Relaxed structures from a DFT study of the Σ37 (610)[001] symmetric tilt grain boundary in fcc Ir

They can include metastable forms and reference structures, such as a clean host or a free molecule. Learned potentials proposed many of the starting structures, and made any amorphous part.

One form of the boundary (Ir76), relaxed in r2SCAN:
76
Lattice="3.845 0 0 1.9225 11.6941 0 0 0 24.7522" pbc="T T T"
Ir 3.845 8.717 0.193
Ir 1.922 6.833 0.489
Ir 3.845 4.936 0.837
Ir 1.922 3.049 1.133
Ir 3.845 1.158 1.403
Ir 3.845 10.947 1.756
Ir 1.922 9.004 2.094
Ir 3.845 7.128 2.43
Ir 1.922 5.286 2.758
Ir 3.845 3.392 3.034
Ir 1.922 1.471 3.29
Ir 1.922 11.269 3.604
Ir 3.845 9.334 3.959
Ir 1.922 7.431 4.41
Ir 3.845 5.593 4.767
Ir 1.922 3.713 4.911
Ir 3.845 1.752 5.125
Ir 3.845 11.521 5.48
Ir 1.922 9.692 5.668
Ir 3.845 7.804 6.309
Ir 1.922 2.013 6.846
Ir 3.845 3.852 6.867
Ir 1.922 5.848 6.956
Ir 1.922 9.514 8.012
Ir 3.845 11.437 8.185
Ir 3.845 1.671 8.558
Ir 1.922 3.675 8.803
Ir 3.845 5.563 8.939
Ir 1.922 7.352 9.369
Ir 3.845 9.264 9.734
Ir 1.922 11.187 10.053
Ir 1.922 1.4 10.39
Ir 3.845 3.317 10.665
Ir 1.922 5.203 10.976
Ir 3.845 7.062 11.261
Ir 1.922 8.941 11.604
Ir 3.845 10.864 11.925
Ir 3.845 1.107 12.268
Ir 1.922 2.977 12.57
Ir 3.845 4.861 12.865
Ir 1.922 6.758 13.213
Ir 3.845 8.645 13.509
Ir 1.922 10.536 13.779
Ir 1.922 0.748 14.133
Ir 3.845 2.69 14.47
Ir 1.922 4.566 14.807
Ir 3.845 6.408 15.134
Ir 1.922 8.302 15.41
Ir 3.845 10.223 15.666
Ir 3.845 0.425 15.98
Ir 1.922 2.36 16.336
Ir 3.845 4.263 16.786
Ir 1.922 6.101 17.143
Ir 3.845 7.981 17.287
Ir 1.922 9.942 17.501
Ir 1.922 0.173 17.856
Ir 3.845 2.002 18.044
Ir 1.922 3.89 18.685
Ir 1.922 7.842 19.243
Ir 3.845 9.681 19.222
Ir 3.845 5.846 19.332
Ir 3.845 2.18 20.389
Ir 1.922 0.257 20.562
Ir 1.922 10.023 20.934
Ir 3.845 8.019 21.179
Ir 1.922 6.131 21.315
Ir 3.845 4.342 21.745
Ir 1.922 2.43 22.11
Ir 3.845 0.507 22.429
Ir 3.845 10.294 22.766
Ir 1.922 8.377 23.041
Ir 3.845 6.491 23.352
Ir 1.922 4.632 23.637
Ir 3.845 2.753 23.98
Ir 1.922 0.83 24.301
Ir 1.922 10.587 24.644

One form of the boundary (Ir150), relaxed in r2SCAN:
150
Lattice="7.69 0 0 -1.9225 11.6941 0 0 0 24.4536" pbc="T T T"
Ir 1.901 10.569 0.1
Ir 5.79 10.552 0.093
Ir 0.004 8.684 0.384
Ir 3.842 8.686 0.4
Ir 1.913 6.799 0.726
Ir 5.777 6.808 0.692
Ir 3.839 4.909 1.035
Ir 0.008 4.886 1.057
Ir 1.924 3.008 1.367
Ir 5.768 3.022 1.354
Ir -0.012 1.135 1.651
Ir 3.86 1.146 1.663
Ir 3.845 10.914 1.948
Ir 0.002 10.905 1.983
Ir 1.916 8.979 2.285
Ir 5.775 8.977 2.287
Ir 0.001 7.109 2.629
Ir 3.846 7.099 2.65
Ir 5.766 5.25 2.927
Ir 1.925 5.23 2.974
Ir 0.006 3.342 3.275
Ir 3.841 3.34 3.271
Ir 1.923 1.445 3.544
Ir 5.771 1.443 3.556
Ir 5.771 11.25 3.833
Ir 1.919 11.25 3.838
Ir 3.844 9.322 4.111
Ir -0.002 9.307 4.181
Ir 1.923 7.382 4.583
Ir 5.771 7.389 4.567
Ir 0.01 5.555 4.939
Ir 3.841 5.587 4.939
Ir 5.766 3.728 5.07
Ir 1.924 3.65 5.168
Ir 0.099 1.687 5.476
Ir 3.735 1.687 5.489
Ir -0.004 11.507 5.696
Ir 3.848 11.468 5.671
Ir 1.967 9.604 5.832
Ir 5.722 9.605 5.832
Ir -0.01 7.777 6.496
Ir 5.767 2.047 6.985
Ir -0.016 3.856 6.997
Ir 3.864 3.858 6.983
Ir 1.921 5.784 6.992
Ir 5.77 5.826 6.991
Ir 3.853 7.747 7.486
Ir 1.892 9.598 8.146
Ir 5.794 9.603 8.146
Ir -0.002 11.503 8.295
Ir 3.842 11.46 8.297
Ir 0.088 1.685 8.505
Ir 3.751 1.682 8.5
Ir 1.922 3.647 8.816
Ir 5.771 3.718 8.909
Ir 3.841 5.546 9.05
Ir -0.001 5.579 9.045
Ir 1.927 7.371 9.398
Ir 5.761 7.386 9.407
Ir -0.002 9.324 9.842
Ir 3.843 9.289 9.82
Ir 1.914 11.244 10.143
Ir 5.774 11.244 10.145
Ir 1.923 1.441 10.435
Ir 5.765 1.433 10.419
Ir 0.01 3.332 10.708
Ir 3.834 3.337 10.708
Ir 1.919 5.222 11.015
Ir 5.767 5.247 11.045
Ir 0 7.104 11.315
Ir 3.841 7.094 11.367
Ir 1.923 8.971 11.692
Ir 5.764 8.972 11.692
Ir -0.001 10.914 12.018
Ir 3.845 10.891 12.007
Ir -0.023 1.142 12.32
Ir 3.866 1.125 12.327
Ir 1.925 3.008 12.627
Ir 5.763 3.01 12.61
Ir -0.009 4.886 12.918
Ir 3.854 4.895 12.953
Ir 1.929 6.785 13.261
Ir 5.76 6.809 13.284
Ir 0 8.672 13.58
Ir 3.843 8.686 13.594
Ir 1.908 10.548 13.89
Ir 5.78 10.559 13.878
Ir 1.922 0.78 14.175
Ir 5.766 0.789 14.21
Ir -0.008 2.717 14.514
Ir 3.852 2.715 14.512
Ir 1.922 4.595 14.877
Ir 5.766 4.585 14.856
Ir 0.001 6.444 15.153
Ir 3.842 6.464 15.201
Ir 1.927 8.354 15.497
Ir 5.761 8.352 15.502
Ir 3.845 10.249 15.77
Ir -0.003 10.251 15.783
Ir -0.003 0.444 16.06
Ir 3.849 0.444 16.065
Ir 1.923 2.372 16.337
Ir 5.769 2.387 16.407
Ir -0.003 4.305 16.794
Ir 3.845 4.312 16.81
Ir 1.927 6.107 17.165
Ir 5.758 6.139 17.165
Ir 0.001 7.966 17.297
Ir 3.843 8.044 17.395
Ir 2.032 10.007 17.715
Ir 5.668 10.007 17.703
Ir 1.92 0.226 17.898
Ir 5.771 0.187 17.923
Ir 0.045 2.089 18.059
Ir 3.801 2.09 18.059
Ir 5.777 3.917 18.723
Ir -0.002 5.868 19.218
Ir 3.846 5.91 19.218
Ir 1.904 7.837 19.21
Ir 5.784 7.838 19.224
Ir 0.001 9.647 19.211
Ir 1.914 3.947 19.712
Ir -0.026 2.091 20.372
Ir 3.876 2.096 20.373
Ir 1.925 0.234 20.523
Ir 5.77 0.191 20.521
Ir 2.016 10.012 20.727
Ir 5.68 10.009 20.732
Ir 3.845 8.047 21.042
Ir -0.003 7.976 21.136
Ir 1.926 6.148 21.277
Ir 5.769 6.116 21.272
Ir 0.007 4.308 21.634
Ir 3.841 4.323 21.625
Ir 1.924 2.405 22.046
Ir 5.769 2.37 22.069
Ir -0.006 0.45 22.372
Ir 3.854 0.45 22.37
Ir 0.003 10.261 22.646
Ir 3.844 10.253 22.662
Ir 1.933 8.357 22.935
Ir 5.757 8.362 22.934
Ir 3.849 6.472 23.242
Ir 0.001 6.447 23.272
Ir 5.767 4.59 23.542
Ir 1.926 4.6 23.594
Ir 0.003 2.722 23.918
Ir 3.845 2.723 23.918
Ir 1.923 0.803 24.233
Ir 5.768 0.78 24.244

One form of the boundary (Ir150), relaxed in r2SCAN:
150
Lattice="7.69 0 0 1.9225 11.6941 0 0 0 24.441" pbc="T T T"
Ir 2.867 7.004 0.231
Ir 6.744 7.005 0.232
Ir 4.806 5.09 0.542
Ir 0.96 5.086 0.553
Ir 2.883 3.153 0.876
Ir 6.728 3.152 0.875
Ir 0.961 1.273 1.22
Ir 4.805 1.293 1.237
Ir 8.646 11.127 1.528
Ir 4.811 11.107 1.563
Ir 2.893 9.213 1.858
Ir 6.719 9.219 1.855
Ir 4.808 7.316 2.119
Ir 8.649 7.316 2.137
Ir 2.887 5.425 2.405
Ir 6.725 5.435 2.409
Ir 0.959 3.477 2.729
Ir 4.805 3.5 2.745
Ir 2.882 1.557 3.205
Ir 6.73 1.569 3.19
Ir 2.89 11.426 3.526
Ir 6.723 11.434 3.534
Ir 4.807 9.513 3.749
Ir 8.651 9.577 3.657
Ir 2.972 7.564 4.047
Ir 6.632 7.561 4.059
Ir 0.96 5.647 4.246
Ir 4.803 5.694 4.268
Ir 2.877 3.824 4.415
Ir 6.733 3.826 4.415
Ir 0.952 1.907 5.154
Ir 4.815 1.927 5.19
Ir 8.651 7.892 5.577
Ir 2.865 9.703 5.587
Ir 6.747 9.706 5.587
Ir 4.802 11.626 5.611
Ir 8.653 11.67 5.61
Ir 2.877 3.667 6.725
Ir 6.736 3.672 6.726
Ir 0.964 5.577 6.871
Ir 4.804 5.613 6.867
Ir 2.983 7.503 7.078
Ir 6.622 7.501 7.066
Ir 4.807 9.481 7.392
Ir 8.652 9.569 7.493
Ir 2.887 11.425 7.612
Ir 6.728 11.43 7.606
Ir 2.882 1.506 8.038
Ir 6.732 1.516 8.047
Ir 0.96 3.433 8.425
Ir 4.808 3.44 8.408
Ir 2.887 5.361 8.709
Ir 6.728 5.369 8.704
Ir 4.809 7.262 9.01
Ir 8.651 7.263 8.987
Ir 2.894 9.159 9.282
Ir 6.721 9.161 9.285
Ir 4.812 11.037 9.601
Ir 8.646 11.064 9.646
Ir 0.964 1.218 9.928
Ir 4.804 1.235 9.92
Ir 2.883 3.106 10.275
Ir 6.73 3.105 10.276
Ir 0.961 5.03 10.583
Ir 4.808 5.031 10.592
Ir 2.867 6.964 10.89
Ir 6.747 6.965 10.888
Ir 4.808 8.825 11.203
Ir 8.65 8.834 11.199
Ir 2.885 10.701 11.501
Ir 6.729 10.719 11.531
Ir 2.885 0.914 11.838
Ir 6.729 0.933 11.868
Ir 0.964 2.804 12.171
Ir 4.805 2.811 12.168
Ir 2.868 4.689 12.452
Ir 6.745 4.69 12.452
Ir 4.807 6.604 12.763
Ir 8.652 6.608 12.774
Ir 2.885 8.542 13.095
Ir 6.729 8.541 13.096
Ir 8.652 10.421 13.441
Ir 4.808 10.401 13.457
Ir 0.967 0.567 13.748
Ir 4.802 0.587 13.784
Ir 2.894 2.475 14.075
Ir 6.719 2.481 14.078
Ir 4.805 4.378 14.34
Ir 0.963 4.378 14.358
Ir 2.888 6.259 14.629
Ir 6.725 6.269 14.626
Ir 8.653 8.217 14.949
Ir 4.807 8.194 14.965
Ir 2.883 10.126 15.411
Ir 6.73 10.137 15.426
Ir 6.723 0.268 15.747
Ir 2.89 0.26 15.755
Ir 0.961 2.117 15.878
Ir 4.805 2.181 15.969
Ir 2.981 4.133 16.28
Ir 6.641 4.13 16.267
Ir 4.81 6 16.489
Ir 8.652 6.047 16.466
Ir 2.88 7.868 16.635
Ir 6.736 7.87 16.636
Ir 4.798 9.767 17.41
Ir 8.66 9.787 17.375
Ir 0.96 0.024 17.831
Ir 4.81 0.068 17.832
Ir 2.865 1.988 17.808
Ir 6.748 1.991 17.808
Ir 0.961 3.802 17.798
Ir 2.877 8.022 18.947
Ir 6.735 8.027 18.946
Ir 4.809 6.081 19.088
Ir 8.648 6.117 19.091
Ir 2.991 4.193 19.287
Ir 6.63 4.191 19.298
Ir 4.805 2.213 19.613
Ir 0.961 2.125 19.714
Ir 2.885 0.264 19.826
Ir 6.726 0.269 19.832
Ir 2.881 10.178 20.267
Ir 6.73 10.188 20.259
Ir 4.804 8.254 20.629
Ir 8.653 8.261 20.645
Ir 2.884 6.325 20.925
Ir 6.726 6.333 20.93
Ir 0.961 4.431 21.207
Ir 4.804 4.433 21.23
Ir 2.892 2.533 21.506
Ir 6.719 2.535 21.503
Ir 4.801 0.657 21.822
Ir 0.966 0.63 21.867
Ir 4.808 10.459 22.141
Ir 8.649 10.476 22.148
Ir 2.883 8.589 22.497
Ir 6.729 8.588 22.496
Ir 4.805 6.663 22.812
Ir 8.652 6.664 22.803
Ir 2.865 4.729 23.109
Ir 6.745 4.73 23.11
Ir 0.963 2.86 23.419
Ir 4.804 2.869 23.424
Ir 6.728 0.993 23.722
Ir 2.883 0.975 23.751
Ir 2.883 10.761 24.088
Ir 6.728 10.78 24.058
Ir 4.808 8.883 24.389
Ir 8.648 8.89 24.392

One form of the boundary (Ir76), relaxed in r2SCAN:
76
Lattice="3.845 0 0 1.9225 11.6941 0 0 0 24.8237" pbc="T T T"
Ir 1.922 7.931 0.184
Ir 3.845 6.062 0.476
Ir 1.922 4.13 0.786
Ir 3.845 2.215 1.09
Ir 1.922 0.349 1.464
Ir 1.922 10.155 1.8
Ir 3.845 8.252 2.101
Ir 1.922 6.379 2.422
Ir 3.845 4.505 2.651
Ir 1.922 2.547 2.961
Ir 3.845 0.609 3.42
Ir 3.845 10.475 3.725
Ir 1.922 8.557 3.966
Ir 3.845 6.606 4.349
Ir 1.922 4.745 4.491
Ir 3.845 2.872 4.613
Ir 1.922 0.925 5.422
Ir 3.845 8.798 5.76
Ir 1.922 10.666 5.776
Ir 3.845 2.72 6.9
Ir 1.922 4.678 7.005
Ir 3.845 6.558 7.134
Ir 1.922 8.527 7.522
Ir 3.845 10.49 7.757
Ir 3.845 0.569 8.192
Ir 1.922 2.497 8.558
Ir 3.845 4.439 8.821
Ir 1.922 6.331 9.067
Ir 3.845 8.205 9.391
Ir 1.922 10.085 9.71
Ir 1.922 0.29 10.061
Ir 3.845 2.17 10.425
Ir 1.922 4.077 10.716
Ir 3.845 6.011 10.993
Ir 1.922 7.879 11.323
Ir 3.845 9.763 11.6
Ir 1.922 11.664 11.953
Ir 1.922 1.874 12.327
Ir 3.845 3.763 12.595
Ir 1.922 5.632 12.887
Ir 3.845 7.564 13.198
Ir 1.922 9.479 13.502
Ir 3.845 11.345 13.876
Ir 3.845 1.539 14.212
Ir 1.922 3.442 14.513
Ir 3.845 5.315 14.834
Ir 1.922 7.189 15.063
Ir 3.845 9.147 15.373
Ir 1.922 11.085 15.832
Ir 1.922 1.219 16.136
Ir 3.845 3.137 16.378
Ir 1.922 5.088 16.761
Ir 3.845 6.949 16.903
Ir 1.922 8.822 17.025
Ir 3.845 10.769 17.834
Ir 3.845 1.028 18.188
Ir 1.922 2.896 18.172
Ir 1.922 8.974 19.312
Ir 3.845 7.016 19.416
Ir 1.922 5.136 19.545
Ir 3.845 3.167 19.934
Ir 1.922 1.204 20.168
Ir 1.922 11.125 20.604
Ir 3.845 9.197 20.97
Ir 1.922 7.255 21.233
Ir 3.845 5.363 21.479
Ir 1.922 3.489 21.803
Ir 3.845 1.61 22.122
Ir 3.845 11.404 22.473
Ir 1.922 9.524 22.837
Ir 3.845 7.617 23.127
Ir 1.922 5.683 23.405
Ir 3.845 3.815 23.735
Ir 1.922 1.931 24.012
Ir 3.845 0.03 24.364
Ir 3.845 9.82 24.739

One form of the boundary (Ir76), relaxed in r2SCAN:
76
Lattice="3.845 0 0 1.9225 11.6941 0 0 0 24.8283" pbc="T T T"
Ir 1.922 6.002 0.106
Ir 3.845 4.08 0.47
Ir 1.922 2.181 0.808
Ir 3.845 0.321 1.137
Ir 3.845 10.163 1.39
Ir 1.922 8.252 1.64
Ir 3.845 6.32 1.931
Ir 1.922 4.368 2.347
Ir 3.845 2.486 2.758
Ir 1.922 0.632 3.077
Ir 1.922 10.493 3.381
Ir 3.845 8.605 3.478
Ir 1.922 6.612 3.721
Ir 3.845 4.682 4.132
Ir 1.922 2.803 4.632
Ir 3.845 6.945 5.386
Ir 1.922 8.76 5.387
Ir 3.845 10.769 5.365
Ir 3.845 1.066 5.738
Ir 3.845 4.634 6.652
Ir 1.922 6.565 7.049
Ir 3.845 8.583 7.306
Ir 1.922 10.504 7.397
Ir 1.922 0.677 7.611
Ir 3.845 2.493 8.074
Ir 1.922 4.375 8.445
Ir 3.845 6.319 8.846
Ir 1.922 8.257 9.128
Ir 3.845 10.176 9.378
Ir 3.845 0.318 9.65
Ir 1.922 2.18 9.944
Ir 3.845 4.091 10.306
Ir 1.922 6.023 10.691
Ir 3.845 7.936 10.988
Ir 1.922 9.817 11.289
Ir 3.845 11.689 11.609
Ir 3.845 1.888 11.878
Ir 1.922 3.779 12.184
Ir 3.845 5.692 12.52
Ir 1.922 7.614 12.884
Ir 3.845 9.513 13.222
Ir 1.922 11.373 13.551
Ir 1.922 1.531 13.804
Ir 3.845 3.442 14.054
Ir 1.922 5.374 14.345
Ir 3.845 7.326 14.761
Ir 1.922 9.208 15.172
Ir 3.845 11.062 15.491
Ir 3.845 1.201 15.795
Ir 1.922 3.089 15.892
Ir 3.845 5.082 16.136
Ir 1.922 7.012 16.546
Ir 3.845 8.891 17.046
Ir 1.922 0.926 17.78
Ir 3.845 2.934 17.801
Ir 1.922 4.749 17.801
Ir 1.922 10.628 18.153
Ir 1.922 7.06 19.067
Ir 3.845 5.129 19.463
Ir 1.922 3.111 19.72
Ir 3.845 1.19 19.811
Ir 3.845 11.017 20.025
Ir 1.922 9.201 20.488
Ir 3.845 7.319 20.859
Ir 1.922 5.375 21.26
Ir 3.845 3.437 21.542
Ir 1.922 1.518 21.792
Ir 1.922 11.376 22.064
Ir 3.845 9.514 22.358
Ir 1.922 7.603 22.72
Ir 3.845 5.671 23.105
Ir 1.922 3.758 23.402
Ir 3.845 1.877 23.703
Ir 1.922 0.005 24.023
Ir 1.922 9.806 24.292
Ir 3.845 7.915 24.598

The cleaved cell (Ir76), relaxed in r2SCAN:
76
Lattice="3.845 0 0 1.9225 11.6941 0 0 0 37.7522" pbc="T T F"
Ir 1.926 9.66 7.014
Ir 3.848 11.485 7.29
Ir 3.848 1.682 7.584
Ir 1.926 3.607 7.89
Ir 3.848 5.495 8.194
Ir 1.926 7.401 8.45
Ir 3.848 9.252 8.689
Ir 1.926 11.217 9.087
Ir 1.926 1.426 9.383
Ir 3.848 3.298 9.673
Ir 1.926 5.202 9.98
Ir 3.848 7.097 10.304
Ir 1.926 8.972 10.619
Ir 3.848 10.874 10.951
Ir 3.848 1.092 11.276
Ir 1.926 2.986 11.602
Ir 3.848 4.864 11.91
Ir 1.926 6.755 12.245
Ir 3.848 8.651 12.533
Ir 1.926 10.527 12.803
Ir 1.926 0.757 13.161
Ir 3.848 2.693 13.503
Ir 1.926 4.563 13.847
Ir 3.848 6.411 14.161
Ir 1.926 8.306 14.434
Ir 3.848 10.233 14.694
Ir 3.848 0.427 15.006
Ir 1.926 2.36 15.365
Ir 3.848 4.268 15.824
Ir 1.926 6.101 16.169
Ir 3.848 7.983 16.308
Ir 1.926 9.944 16.525
Ir 1.926 0.17 16.881
Ir 3.848 1.998 17.074
Ir 1.926 3.876 17.726
Ir 3.848 9.677 18.247
Ir 3.848 5.841 18.343
Ir 1.926 7.838 18.265
Ir 3.848 2.168 19.417
Ir 1.926 0.246 19.588
Ir 1.926 10.017 19.956
Ir 3.848 8.006 20.195
Ir 1.926 6.118 20.329
Ir 3.848 4.328 20.766
Ir 1.926 2.415 21.145
Ir 3.848 0.499 21.457
Ir 3.848 10.291 21.793
Ir 1.926 8.376 22.055
Ir 3.848 6.485 22.369
Ir 1.926 4.623 22.65
Ir 3.848 2.736 23.014
Ir 1.926 0.817 23.341
Ir 1.926 10.593 23.671
Ir 3.848 8.721 23.971
Ir 1.926 6.831 24.238
Ir 3.848 4.913 24.575
Ir 1.926 3.024 24.912
Ir 3.848 1.133 25.226
Ir 3.848 10.94 25.558
Ir 1.926 9.029 25.872
Ir 3.848 7.136 26.148
Ir 1.926 5.249 26.483
Ir 3.848 3.354 26.8
Ir 1.926 1.463 27.123
Ir 1.926 11.268 27.471
Ir 3.848 9.367 27.79
Ir 1.926 7.465 28.094
Ir 3.848 5.592 28.374
Ir 1.926 3.69 28.672
Ir 3.848 1.73 29.061
Ir 3.848 11.576 29.312
Ir 1.926 9.665 29.571
Ir 3.848 7.766 29.877
Ir 1.926 5.846 30.182
Ir 3.848 3.96 30.471
Ir 1.926 2.134 30.738

The cleaved cell (Ir76), relaxed in r2SCAN:
76
Lattice="3.845 0 0 1.9225 11.6941 0 0 0 37.7522" pbc="T T F"
Ir 3.848 11.586 6.755
Ir 3.848 1.716 7.026
Ir 1.926 3.601 7.323
Ir 3.848 5.523 7.625
Ir 1.926 7.406 7.924
Ir 3.848 9.32 8.177
Ir 1.926 11.177 8.43
Ir 1.926 1.442 8.821
Ir 3.848 3.346 9.125
Ir 1.926 5.218 9.413
Ir 3.848 7.113 9.72
Ir 1.926 9.01 10.01
Ir 3.848 10.905 10.359
Ir 3.848 1.115 10.699
Ir 1.926 3.011 11.01
Ir 3.848 4.888 11.352
Ir 1.926 6.779 11.676
Ir 3.848 8.678 11.932
Ir 1.926 10.558 12.224
Ir 1.926 0.776 12.581
Ir 3.848 2.7 12.91
Ir 1.926 4.593 13.283
Ir 3.848 6.436 13.579
Ir 1.926 8.327 13.858
Ir 3.848 10.25 14.107
Ir 3.848 0.451 14.427
Ir 1.926 2.383 14.788
Ir 3.848 4.285 15.232
Ir 1.926 6.124 15.596
Ir 3.848 8.009 15.727
Ir 1.926 9.966 15.946
Ir 1.926 0.186 16.299
Ir 3.848 2.021 16.493
Ir 1.926 3.904 17.147
Ir 1.926 7.859 17.683
Ir 3.848 9.699 17.671
Ir 3.848 5.862 17.774
Ir 3.848 2.188 18.839
Ir 1.926 0.268 19.005
Ir 1.926 10.035 19.381
Ir 3.848 8.024 19.622
Ir 1.926 6.132 19.735
Ir 3.848 4.347 20.2
Ir 1.926 2.438 20.565
Ir 3.848 0.518 20.878
Ir 3.848 10.313 21.215
Ir 1.926 8.395 21.48
Ir 3.848 6.506 21.796
Ir 1.926 4.643 22.071
Ir 3.848 2.756 22.434
Ir 1.926 0.835 22.763
Ir 1.926 10.611 23.097
Ir 3.848 8.746 23.394
Ir 1.926 6.851 23.663
Ir 3.848 4.929 24.001
Ir 1.926 3.045 24.339
Ir 3.848 1.164 24.631
Ir 3.848 10.955 24.986
Ir 1.926 9.037 25.313
Ir 3.848 7.148 25.552
Ir 1.926 5.28 25.921
Ir 3.848 3.371 26.231
Ir 1.926 1.467 26.527
Ir 1.926 11.279 26.899
Ir 3.848 9.384 27.201
Ir 1.926 7.476 27.51
Ir 3.848 5.612 27.787
Ir 1.926 3.708 28.091
Ir 3.848 1.737 28.476
Ir 3.848 11.599 28.729
Ir 1.926 9.698 29.041
Ir 3.848 7.815 29.404
Ir 1.926 5.85 29.669
Ir 3.848 3.979 29.888
Ir 1.926 2.167 30.156
Ir 1.926 8.024 30.998
